Relaxed structures from a DFT study of thiophene adsorbed on α-cristobalite SiO2(101) with 2.4 OSiMe3 and 2.4 OH per nm²

They can include metastable forms and reference structures, such as a clean host or a free molecule. Learned potentials proposed many of the starting structures, and made any amorphous part.

A slab (C16H52O64SSi36), relaxed in r2SCAN+rVV10 with the first 40 atoms held:
169
Lattice="12.8567 0 0 -2.0524 12.6918 0 0 0 33" pbc="T T F"
H 7.08 2.814 5
H 3.353 5.987 5
H -0.375 9.16 5
H 8.755 12.333 5
H 1.73 0.184 5.474
H 10.859 3.357 5.474
H 7.132 6.53 5.474
H 3.405 9.703 5.474
O 5.86 1.102 6.332
O 2.133 4.275 6.332
O 11.262 7.448 6.332
O 7.535 10.621 6.332
Si 6.589 2.542 6.355
Si 2.862 5.715 6.355
Si -0.866 8.888 6.355
Si 8.264 12.061 6.355
Si 2.254 0.294 6.843
O 9.267 0.518 6.773
Si 11.383 3.467 6.843
O 5.539 3.691 6.773
Si 7.656 6.64 6.843
O 1.812 6.864 6.773
Si 3.929 9.813 6.843
O 10.941 10.037 6.773
O 0 2.816 6.898
O 9.129 5.989 6.898
O 5.402 9.162 6.898
O 1.675 12.335 6.898
Si 5.232 0.017 7.345
O 2.383 1.84 7.29
Si 1.505 3.19 7.345
O 11.512 5.013 7.29
Si 10.634 6.363 7.345
O 7.785 8.186 7.29
Si 6.907 9.536 7.345
O 4.058 11.358 7.29
O 7.806 2.577 7.414
O 4.078 5.75 7.414
O 0.351 8.923 7.414
O 9.48 12.096 7.414
Si 9.104 1.722 7.834
Si 5.377 4.892 7.846
Si 1.648 8.068 7.841
O 10.411 2.671 7.866
O 6.681 5.845 7.866
O 2.957 9.016 7.866
Si 10.778 11.234 7.855
O -0.775 12.191 7.866
O 5.268 0.64 8.835
O 1.54 3.795 8.85
O 10.672 7.001 8.83
O 6.926 10.154 8.845
O 8.878 1.124 9.309
O 5.182 4.297 9.333
O 1.43 7.483 9.326
O 10.594 10.63 9.343
O 9.594 5.075 10.216
O 2.108 11.415 10.239
Si 4.827 0.196 10.321
O 0.479 1.894 10.307
Si 10.238 6.557 10.319
O 5.853 8.236 10.258
Si 6.495 9.718 10.34
Si 1.123 3.373 10.354
O 11.089 0.577 10.652
Si 9.595 1.168 10.75
O 7.369 3.768 10.745
O 3.621 6.924 10.689
Si 5.859 4.33 10.8
Si 2.127 7.524 10.78
O -0.113 10.094 10.816
Si -1.624 10.666 10.832
O 3.722 1.222 10.896
O 0.018 4.398 10.936
O 9.13 7.574 10.902
O 5.391 10.733 10.949
O 6.104 0.246 11.303
Si 12.544 0.882 11.293
O 9.688 2.679 11.325
O 2.399 3.431 11.342
Si 8.871 4.071 11.262
O 11.518 6.598 11.297
Si 5.095 7.231 11.276
O 7.76 9.764 11.336
Si 1.393 10.424 11.306
O 5.913 5.842 11.386
O 2.213 9.031 11.369
O -1.557 12.184 11.39
O 8.72 0.254 11.738
O 4.989 3.393 11.778
O 1.258 6.608 11.773
O 10.333 9.754 11.812
Si 5.307 12.08 11.847
Si 3.632 2.518 11.861
Si -0.095 5.728 11.851
Si 8.986 8.862 11.879
O 12.436 1.466 12.804
O 8.92 4.678 12.764
O 5.047 7.842 12.78
O 1.461 11.06 12.8
H 12.105 2.361 12.928
H 8.425 5.483 12.945
H 4.674 8.72 12.9
H 1.155 11.966 12.927
O 3.407 2.015 13.37
O -0.312 5.319 13.39
O 8.699 8.357 13.37
O 5.12 11.728 13.404
H -0.153 8.397 13.527
H 7.637 2.165 13.572
H 11.009 8.002 13.811
H 5.948 1.796 13.926
H 3.737 5.048 14.013
H 6.737 6.113 14.216
H 9.853 0.403 14.29
C 6.963 1.743 14.322
C -0.855 7.979 14.255
H 6.4 9.938 14.296
H 0.905 3.624 14.386
H 5.174 4.177 14.552
H 2.093 6.829 14.722
Si 5.41 12.69 14.742
Si 3.186 2.764 14.85
C 4.124 4.374 14.782
Si -0.315 6.28 14.759
S -0.955 11.698 14.754
Si 8.015 8.127 14.863
H 0.888 1.978 15.027
H 8.251 5.618 15.017
C 7.45 6.358 15.009
C 9.285 0.023 15.144
C 1.362 2.956 15.116
H -0.86 8.652 15.113
C 6.529 9.221 15.106
H 7.02 2.392 15.201
H 5.618 8.623 15.167
H 1.006 10.433 15.432
H 7.638 11.741 15.414
H 10.387 5.361 15.541
C 1.393 6.458 15.476
H 4.085 4.907 15.735
H 12.078 0.126 15.827
C 0.146 10.949 15.828
H 3.336 11.921 15.823
C 11.398 5.422 15.949
H 1.797 5.538 15.891
H 9.458 0.704 15.983
H 6.906 6.25 15.952
H 9.688 9.537 16.033
H 6.627 9.782 16.037
C -1.94 12.248 16.039
H 1.153 3.34 16.118
H 11.745 4.4 16.121
C 4.389 11.952 16.11
H 3.394 0.692 16.186
H 4.932 1.569 16.165
C 3.851 1.684 16.204
H 10.096 7.829 16.205
C 9.269 8.536 16.175
H 1.353 7.201 16.279
H 4.708 10.93 16.318
H 11.35 5.927 16.916
H 4.467 12.528 17.035
C -0.239 11.112 17.131
H 3.599 2.138 17.167
H 8.777 8.518 17.152
C -1.439 11.859 17.252
H 0.319 10.719 17.97
H -1.914 12.098 18.194

A slab (C16H52O64SSi36), relaxed in r2SCAN+rVV10 with the first 40 atoms held:
169
Lattice="12.8567 0 0 -2.0524 12.6918 0 0 0 33" pbc="T T F"
H 7.08 2.814 5
H 3.353 5.987 5
H -0.375 9.16 5
H 8.755 12.333 5
H 1.73 0.184 5.474
H 10.859 3.357 5.474
H 7.132 6.53 5.474
H 3.405 9.703 5.474
O 5.86 1.102 6.332
O 2.133 4.275 6.332
O 11.262 7.448 6.332
O 7.535 10.621 6.332
Si 6.589 2.542 6.355
Si 2.862 5.715 6.355
Si -0.866 8.888 6.355
Si 8.264 12.061 6.355
Si 2.254 0.294 6.843
O 9.267 0.518 6.773
Si 11.383 3.467 6.843
O 5.539 3.691 6.773
Si 7.656 6.64 6.843
O 1.812 6.864 6.773
Si 3.929 9.813 6.843
O 10.941 10.037 6.773
O 0 2.816 6.898
O 9.129 5.989 6.898
O 5.402 9.162 6.898
O 1.675 12.335 6.898
Si 5.232 0.017 7.345
O 2.383 1.84 7.29
Si 1.505 3.19 7.345
O 11.512 5.013 7.29
Si 10.634 6.363 7.345
O 7.785 8.186 7.29
Si 6.907 9.536 7.345
O 4.058 11.358 7.29
O 7.806 2.577 7.414
O 4.078 5.75 7.414
O 0.351 8.923 7.414
O 9.48 12.096 7.414
Si 9.104 1.721 7.838
Si 5.376 4.892 7.847
Si 1.648 8.068 7.84
O 10.41 2.67 7.866
O 6.681 5.844 7.865
O 2.957 9.016 7.866
Si 10.778 11.234 7.85
O -0.773 12.188 7.867
O 5.26 0.649 8.831
O 1.553 3.817 8.836
O 10.68 6.991 8.836
O 6.933 10.153 8.847
O 8.887 1.115 9.312
O 5.171 4.307 9.336
O 1.421 7.493 9.328
O 10.585 10.624 9.336
O 0.454 1.911 10.22
O 9.569 5.093 10.233
O 2.109 11.419 10.233
Si 4.823 0.203 10.315
Si 1.1 3.39 10.328
Si 10.241 6.562 10.331
O 5.864 8.236 10.262
Si 6.502 9.72 10.343
O 11.085 0.578 10.687
O 3.615 6.943 10.679
Si 9.591 1.177 10.762
O 7.342 3.78 10.761
Si 5.832 4.337 10.81
Si 2.117 7.532 10.781
O -0.117 10.099 10.811
Si -1.625 10.679 10.817
O 3.711 1.214 10.903
O 0.011 4.436 10.889
O 9.146 7.606 10.898
O 5.395 10.737 10.946
Si 12.563 0.915 11.25
O 6.106 0.255 11.287
O 9.655 2.689 11.32
O 2.366 3.423 11.329
Si 8.848 4.081 11.274
O 11.506 6.601 11.329
Si 5.083 7.245 11.277
O 7.762 9.774 11.348
Si 1.39 10.433 11.299
O 5.884 5.847 11.407
O 2.206 9.041 11.373
O -1.545 12.202 11.36
O 8.717 0.258 11.752
O 4.951 3.398 11.778
O 1.253 6.62 11.778
O 10.336 9.792 11.83
Si 5.304 12.085 11.84
Si 3.596 2.519 11.854
Si -0.094 5.724 11.857
Si 8.995 8.879 11.887
O 12.542 1.682 12.67
O 8.885 4.69 12.777
O 5.028 7.88 12.771
O 1.438 11.079 12.792
H 8.369 5.485 12.948
H 4.648 8.759 12.869
H 1.173 11.999 12.902
O 3.347 2.011 13.365
H 7.41 2.1 13.45
O -0.274 5.3 13.392
O 8.727 8.368 13.382
O 5.085 11.729 13.392
H 12.419 1.16 13.472
H -0.062 8.305 13.697
H 5.711 1.814 13.823
H -0.762 10.81 13.833
H 3.353 5.091 13.896
H 11.056 8.039 13.862
H 6.62 6.192 14.089
C 6.72 1.748 14.223
H 6.572 10.105 14.315
H 0.649 3.279 14.394
H 4.89 4.358 14.362
C -0.842 7.918 14.363
H 9.578 0.598 14.644
Si 7.192 0.023 14.737
C 3.844 4.477 14.657
C -1.168 11.271 14.717
Si 3.065 2.792 14.818
Si -0.426 6.162 14.804
Si 7.982 8.127 14.846
S 10.064 11.803 14.751
C 7.29 6.398 14.927
H 8.042 5.611 14.995
H 5.622 8.815 15.041
H 6.806 2.447 15.06
C 1.239 2.756 15.146
C 6.583 9.331 15.081
H 0.928 1.707 15.167
H 1.953 6.744 15.151
H 10.201 5.204 15.257
H -0.847 8.553 15.251
C 8.925 0.166 15.406
H 3 11.797 15.513
H 3.823 5.034 15.595
H 7.297 11.91 15.734
C 11.154 5.234 15.789
C 1.174 6.267 15.75
H 6.676 6.329 15.831
H 11.49 4.201 15.907
C -0.557 11.461 15.925
C 3.996 11.893 15.949
H 1.013 3.17 16.131
H 1.551 5.308 16.098
H 6.661 9.819 16.055
H 0.465 11.165 16.119
H 3.492 0.823 16.248
H 4.936 1.841 16.191
C 3.849 1.853 16.219
H 10.012 7.626 16.2
C 9.215 8.366 16.219
H 9.67 9.359 16.194
H 4.363 10.888 16.166
H 8.918 0.853 16.258
C 10.193 12.314 16.386
H 1.004 6.898 16.628
H 10.991 5.651 16.785
H 11.402 0.078 16.877
C -1.416 12.062 16.882
H 3.908 12.437 16.891
H 3.543 2.328 17.156
H 8.689 8.265 17.174
H -1.121 12.304 17.894

A slab (C16H52O64SSi36), relaxed in r2SCAN+rVV10 with the first 40 atoms held:
169
Lattice="12.8567 0 0 -2.0524 12.6918 0 0 0 33" pbc="T T F"
H 7.08 2.814 5
H 3.353 5.987 5
H -0.375 9.16 5
H 8.755 12.333 5
H 1.73 0.184 5.474
H 10.859 3.357 5.474
H 7.132 6.53 5.474
H 3.405 9.703 5.474
O 5.86 1.102 6.332
O 2.133 4.275 6.332
O 11.262 7.448 6.332
O 7.535 10.621 6.332
Si 6.589 2.542 6.355
Si 2.862 5.715 6.355
Si -0.866 8.888 6.355
Si 8.264 12.061 6.355
Si 2.254 0.294 6.843
O 9.267 0.518 6.773
Si 11.383 3.467 6.843
O 5.539 3.691 6.773
Si 7.656 6.64 6.843
O 1.812 6.864 6.773
Si 3.929 9.813 6.843
O 10.941 10.037 6.773
O 0 2.816 6.898
O 9.129 5.989 6.898
O 5.402 9.162 6.898
O 1.675 12.335 6.898
Si 5.232 0.017 7.345
O 2.383 1.84 7.29
Si 1.505 3.19 7.345
O 11.512 5.013 7.29
Si 10.634 6.363 7.345
O 7.785 8.186 7.29
Si 6.907 9.536 7.345
O 4.058 11.358 7.29
O 7.806 2.577 7.414
O 4.078 5.75 7.414
O 0.351 8.923 7.414
O 9.48 12.096 7.414
Si 9.104 1.722 7.835
Si 5.377 4.892 7.846
Si 1.649 8.068 7.84
O 10.411 2.671 7.866
O 6.681 5.845 7.866
O 2.957 9.016 7.866
Si 10.778 11.235 7.854
O -0.774 12.191 7.866
O 5.269 0.642 8.834
O 10.672 7.002 8.829
O 6.931 10.154 8.845
O 1.533 3.795 8.851
O 8.881 1.123 9.31
O 5.181 4.296 9.331
O 1.432 7.481 9.323
O 10.597 10.638 9.345
O 9.604 5.072 10.219
O 2.118 11.413 10.239
Si 4.834 0.194 10.321
O 0.49 1.887 10.311
Si 10.245 6.555 10.32
O 5.866 8.231 10.258
Si 6.502 9.715 10.339
Si 1.129 3.37 10.358
O 11.095 0.578 10.652
O 7.375 3.767 10.731
O 3.631 6.926 10.678
Si 9.598 1.165 10.752
Si 5.865 4.326 10.795
Si 2.136 7.521 10.774
O -0.107 10.102 10.814
Si -1.62 10.668 10.833
O 3.728 1.213 10.904
O 9.138 7.571 10.907
O 5.395 10.728 10.943
O 0.024 4.385 10.963
O 6.114 0.245 11.299
Si 12.547 0.884 11.298
O 9.687 2.675 11.329
O 2.413 3.429 11.336
Si 8.873 4.069 11.261
O 11.532 6.597 11.288
Si 5.102 7.227 11.274
O 7.768 9.763 11.334
Si 1.401 10.424 11.307
O 5.918 5.837 11.383
O 2.216 9.028 11.365
O -1.559 12.181 11.412
O 8.728 0.245 11.739
O 5.002 3.385 11.773
O 1.273 6.6 11.766
O 10.34 9.753 11.812
Si 5.313 12.072 11.844
Si 3.642 2.516 11.861
Si -0.086 5.73 11.858
Si 8.992 8.861 11.881
O 12.437 1.476 12.806
O 8.91 4.676 12.764
O 5.051 7.834 12.778
O 1.466 11.051 12.803
H 12.121 2.377 12.925
H 8.431 5.492 12.938
H 4.67 8.709 12.904
H 1.207 11.968 12.942
O 3.415 2.02 13.374
O -0.307 5.361 13.406
O 8.705 8.359 13.372
O 5.118 11.712 13.397
H -0.115 8.456 13.462
H 7.636 2.136 13.569
H 11.054 8.059 13.788
H 5.942 1.786 13.92
H -0.997 11.664 13.883
H 3.792 5.063 13.981
C -0.801 8.052 14.214
H 9.821 0.381 14.309
C 6.955 1.724 14.319
H 6.387 9.915 14.317
H 0.932 3.66 14.377
H 6.811 6.097 14.35
H 5.218 4.173 14.515
H 2.165 6.882 14.6
Si -0.249 6.364 14.745
Si 5.386 12.667 14.744
Si 3.213 2.793 14.846
C 4.174 4.389 14.752
Si 8.06 8.157 14.887
H 8.388 5.658 15.049
C -0.999 11.689 14.964
H 0.914 2.027 15.056
C 1.392 3.006 15.117
C 7.567 6.373 15.093
H -0.796 8.747 15.055
C 6.529 9.191 15.119
H 7.017 2.376 15.195
H 5.641 8.557 15.153
C 7.204 12.688 15.162
H 12.058 0.136 15.317
C 1.489 6.543 15.389
H 0.856 10.572 15.401
H 7.611 11.711 15.424
H 10.482 5.485 15.648
H 4.152 4.931 15.701
C -1.987 12.299 15.688
H 1.894 5.627 15.814
C -0.008 11.096 15.787
H 3.292 11.907 15.785
H 9.72 9.663 15.938
H 9.433 0.67 16.006
C 11.509 5.556 16.009
H 1.192 3.414 16.111
H 7.091 6.258 16.072
H 6.589 9.741 16.06
C 4.34 11.923 16.088
H 3.406 0.731 16.193
H 4.95 1.599 16.176
C 3.869 1.721 16.209
H 11.859 4.54 16.209
H 1.49 7.307 16.173
H 10.169 7.979 16.202
C 9.326 8.665 16.15
H 4.646 10.895 16.286
H 11.502 6.101 16.956
H 4.41 12.485 17.022
H 8.858 8.696 17.138
C -0.266 11.263 17.121
H 3.613 2.18 17.168
S -1.71 12.149 17.369
H 0.316 10.926 17.965

A slab (C16H52O64SSi36), relaxed in r2SCAN+rVV10 with the first 40 atoms held:
169
Lattice="12.8567 0 0 -2.0524 12.6918 0 0 0 33" pbc="T T F"
H 7.08 2.814 5
H 3.353 5.987 5
H -0.375 9.16 5
H 8.755 12.333 5
H 1.73 0.184 5.474
H 10.859 3.357 5.474
H 7.132 6.53 5.474
H 3.405 9.703 5.474
O 5.86 1.102 6.332
O 2.133 4.275 6.332
O 11.262 7.448 6.332
O 7.535 10.621 6.332
Si 6.589 2.542 6.355
Si 2.862 5.715 6.355
Si -0.866 8.888 6.355
Si 8.264 12.061 6.355
Si 2.254 0.294 6.843
O 9.267 0.518 6.773
Si 11.383 3.467 6.843
O 5.539 3.691 6.773
Si 7.656 6.64 6.843
O 1.812 6.864 6.773
Si 3.929 9.813 6.843
O 10.941 10.037 6.773
O 0 2.816 6.898
O 9.129 5.989 6.898
O 5.402 9.162 6.898
O 1.675 12.335 6.898
Si 5.232 0.017 7.345
O 2.383 1.84 7.29
Si 1.505 3.19 7.345
O 11.512 5.013 7.29
Si 10.634 6.363 7.345
O 7.785 8.186 7.29
Si 6.907 9.536 7.345
O 4.058 11.358 7.29
O 7.806 2.577 7.414
O 4.078 5.75 7.414
O 0.351 8.923 7.414
O 9.48 12.096 7.414
Si 9.104 1.725 7.832
Si 5.376 4.891 7.848
Si 1.647 8.067 7.841
O 10.412 2.67 7.865
O 6.682 5.844 7.865
O 2.956 9.014 7.866
Si 10.777 11.235 7.852
O -0.773 12.188 7.866
O 5.28 0.631 8.837
O 1.55 3.803 8.844
O 10.705 6.987 8.832
O 6.914 10.142 8.858
O 8.87 1.143 9.311
O 5.179 4.3 9.338
O 1.413 7.485 9.326
O 10.575 10.636 9.338
O 9.598 5.051 10.194
Si 4.856 0.18 10.326
O 0.517 1.862 10.26
Si 1.133 3.353 10.338
Si 10.256 6.525 10.309
O 5.855 8.225 10.271
O 2.146 11.395 10.252
Si 6.503 9.704 10.364
O 11.1 0.605 10.612
Si 9.602 1.179 10.744
O 7.36 3.771 10.749
O 3.606 6.924 10.667
Si 5.848 4.328 10.809
Si 2.107 7.508 10.78
O -0.109 10.103 10.756
Si -1.622 10.662 10.816
O 3.743 1.202 10.895
O 0.014 4.359 10.925
O 9.141 7.552 10.857
O 5.415 10.709 11.021
O 6.133 0.232 11.306
Si 12.555 0.884 11.26
O 2.404 3.412 11.331
Si 8.863 4.077 11.262
O 11.513 6.552 11.319
Si 5.072 7.224 11.274
O 7.784 9.727 11.346
Si 1.383 10.415 11.296
O 9.67 2.68 11.354
O 5.894 5.839 11.399
O 2.182 9.011 11.389
O -1.571 12.172 11.4
O 8.755 0.235 11.721
O 4.981 3.387 11.787
O 1.254 6.569 11.767
O 10.363 9.722 11.797
Si 3.632 2.499 11.855
Si -0.092 5.679 11.858
Si 9.021 8.821 11.854
Si 5.336 12.082 11.884
O 8.9 4.733 12.748
O 12.449 1.506 12.752
O 4.984 7.85 12.772
O 1.384 11.062 12.788
H 12.048 2.374 12.862
H 8.482 5.592 12.865
H 4.427 8.631 12.872
H 1.131 11.987 12.88
O 8.792 8.249 13.334
O 3.38 1.972 13.353
H 7.486 2.28 13.375
O -0.295 5.234 13.387
O 5.169 11.836 13.463
H 0.041 8.214 13.677
H 11.143 8.047 13.812
H 5.874 1.828 13.921
H 10.007 0.145 14.047
H 3.455 4.976 14.101
C 6.922 1.874 14.219
H 6.044 9.528 14.247
H 6.476 6.401 14.261
C -0.772 7.881 14.33
H 0.75 3.333 14.506
H 4.964 4.223 14.624
Si 7.594 0.205 14.707
H 7.389 10.544 14.75
Si -0.473 6.106 14.803
Si 8.072 8.21 14.829
C 9.444 0.4 14.946
Si 3.106 2.635 14.862
C 3.901 4.321 14.856
S 2.924 9.217 14.873
C 6.872 9.604 14.947
H 0.87 1.64 14.976
H 7.018 2.592 15.039
H 7.923 5.714 15.029
C 7.231 6.559 15.035
H 10.083 5.245 15.125
H 9.665 1.448 15.172
C 1.274 2.637 15.162
H 1.935 6.412 15.241
H -0.747 8.523 15.213
H 1 10.6 15.393
C 11.01 5.228 15.7
H 11.301 4.179 15.817
H 3.808 4.822 15.822
C 1.075 6.081 15.825
H 7.776 12.49 15.772
C 1.768 10.001 15.855
H 3.606 0.489 15.991
H 6.717 6.534 16
H 9.863 9.426 16.018
H 6.457 9.658 15.956
C 3.887 1.535 16.14
H 4.974 1.591 16.139
H 4.56 7.875 16.068
H 3.699 12.012 16.117
H 1.051 2.903 16.197
H 10.089 7.686 16.217
C 3.707 8.518 16.219
C 9.344 8.475 16.161
H 1.304 5.109 16.257
C 4.757 12.235 16.254
H 0.96 6.798 16.643
H 5.245 11.315 16.576
H 10.818 5.629 16.697
H 6.9 0.269 17.067
H 3.539 1.826 17.135
H 8.83 8.521 17.126
C 1.985 9.733 17.18
C 3.101 8.883 17.39
H 1.369 10.134 17.973
H 3.435 8.553 18.364

A slab (C16H52O64SSi36), relaxed in r2SCAN+rVV10 with the first 40 atoms held:
169
Lattice="12.8567 0 0 -2.0524 12.6918 0 0 0 33" pbc="T T F"
H 7.08 2.814 5
H 3.353 5.987 5
H -0.375 9.16 5
H 8.755 12.333 5
H 1.73 0.184 5.474
H 10.859 3.357 5.474
H 7.132 6.53 5.474
H 3.405 9.703 5.474
O 5.86 1.102 6.332
O 2.133 4.275 6.332
O 11.262 7.448 6.332
O 7.535 10.621 6.332
Si 6.589 2.542 6.355
Si 2.862 5.715 6.355
Si -0.866 8.888 6.355
Si 8.264 12.061 6.355
Si 2.254 0.294 6.843
O 9.267 0.518 6.773
Si 11.383 3.467 6.843
O 5.539 3.691 6.773
Si 7.656 6.64 6.843
O 1.812 6.864 6.773
Si 3.929 9.813 6.843
O 10.941 10.037 6.773
O 0 2.816 6.898
O 9.129 5.989 6.898
O 5.402 9.162 6.898
O 1.675 12.335 6.898
Si 5.232 0.017 7.345
O 2.383 1.84 7.29
Si 1.505 3.19 7.345
O 11.512 5.013 7.29
Si 10.634 6.363 7.345
O 7.785 8.186 7.29
Si 6.907 9.536 7.345
O 4.058 11.358 7.29
O 7.806 2.577 7.414
O 4.078 5.75 7.414
O 0.351 8.923 7.414
O 9.48 12.096 7.414
Si 9.103 1.722 7.837
Si 5.378 4.893 7.846
Si 1.648 8.068 7.841
O 10.411 2.671 7.866
O 6.681 5.847 7.865
O 2.957 9.015 7.865
Si 10.778 11.236 7.852
O -0.773 12.19 7.866
O 5.272 0.643 8.834
O 1.535 3.804 8.847
O 10.687 6.986 8.835
O 6.915 10.156 8.843
O 8.883 1.125 9.315
O 5.19 4.299 9.332
O 1.426 7.49 9.328
O 10.591 10.642 9.343
O 2.155 11.4 10.244
Si 4.848 0.19 10.322
O 0.48 1.895 10.288
O 9.613 5.079 10.262
Si 10.263 6.556 10.331
O 5.897 8.237 10.305
Si 6.514 9.729 10.348
Si 1.125 3.374 10.351
O 11.098 0.577 10.652
O 3.64 6.946 10.652
Si 9.605 1.173 10.756
O 7.378 3.782 10.755
Si 5.863 4.33 10.801
Si 2.142 7.527 10.773
O -0.091 10.112 10.77
Si -1.599 10.682 10.819
O 3.724 1.193 10.902
O 9.156 7.591 10.885
O 0.029 4.395 10.96
O 5.412 10.738 10.968
O 6.13 0.261 11.295
Si 12.553 0.889 11.286
O 9.696 2.682 11.332
O 2.41 3.418 11.329
Si 8.874 4.075 11.298
O 11.544 6.609 11.31
Si 5.097 7.233 11.295
O 7.812 9.809 11.3
Si 1.405 10.424 11.302
O 5.896 5.834 11.404
O 2.216 9.028 11.382
O -1.537 12.195 11.395
O 8.74 0.258 11.755
Si 3.638 2.502 11.847
O 4.999 3.366 11.757
O 1.292 6.598 11.771
Si 9.019 8.884 11.843
O 10.378 9.761 11.811
Si -0.071 5.734 11.866
Si 5.324 12.09 11.857
O 12.456 1.488 12.791
O 8.917 4.647 12.811
O 4.992 7.832 12.797
O 1.428 11.061 12.795
H 12.043 2.348 12.913
H 4.591 8.699 12.911
H 1.072 11.947 12.918
H 8.361 5.385 13.077
O 8.697 8.376 13.334
O 3.413 2.015 13.367
O -0.277 5.348 13.412
O 5.114 11.743 13.411
H 7.582 2.105 13.509
H 3.614 5.076 13.742
H -0.082 8.448 13.672
H 5.854 1.877 13.782
H 11.08 8.007 13.864
C 6.836 1.774 14.239
H 5.11 4.342 14.319
H 0.846 3.547 14.387
C -0.805 7.986 14.353
H 6.193 9.984 14.439
H 9.163 11.263 14.359
C 4.056 4.502 14.562
H 9.672 0.393 14.741
H 2.182 6.837 14.709
Si 7.227 0.031 14.765
Si 3.203 2.861 14.795
Si -0.235 6.273 14.802
Si 8.409 8.968 14.855
H 10.513 10.258 14.863
H 6.069 8.311 15.007
H 0.965 1.929 15.074
H 6.902 2.467 15.082
C 1.379 2.939 15.118
C 6.605 9.252 15.133
C 9.466 10.487 15.066
H -0.848 8.619 15.243
C 8.938 0.09 15.492
H 4.013 5.129 15.452
C 1.487 6.482 15.473
H 2.971 11.904 15.518
H 10.551 5.198 15.671
S 7.966 6.081 15.799
H 1.892 5.573 15.912
H 10.005 7.377 15.867
H 7.207 11.838 15.927
C 3.976 11.931 15.944
C 11.565 5.374 16.037
C 8.95 7.609 16.049
H 1.18 3.341 16.114
H 4.287 10.897 16.115
H 9.393 10.917 16.068
H 5.022 1.834 16.181
C 3.941 1.935 16.229
H 12.011 4.399 16.248
H 6.44 9.61 16.153
H 8.954 0.847 16.282
H 3.509 0.936 16.326
H 1.451 7.242 16.26
H 3.929 12.434 16.911
H 11.495 5.918 16.984
H 3.695 2.482 17.144
H 5.583 4.883 17.188
H 5.435 6.645 17.274
C 8.752 7.954 17.487
C 7.451 5.913 17.562
C 5.939 5.777 17.701
H 9.215 8.849 17.891
H 7.923 5.01 17.969
C 8.018 7.129 18.226
H 5.666 5.692 18.757
H 7.825 7.292 19.281
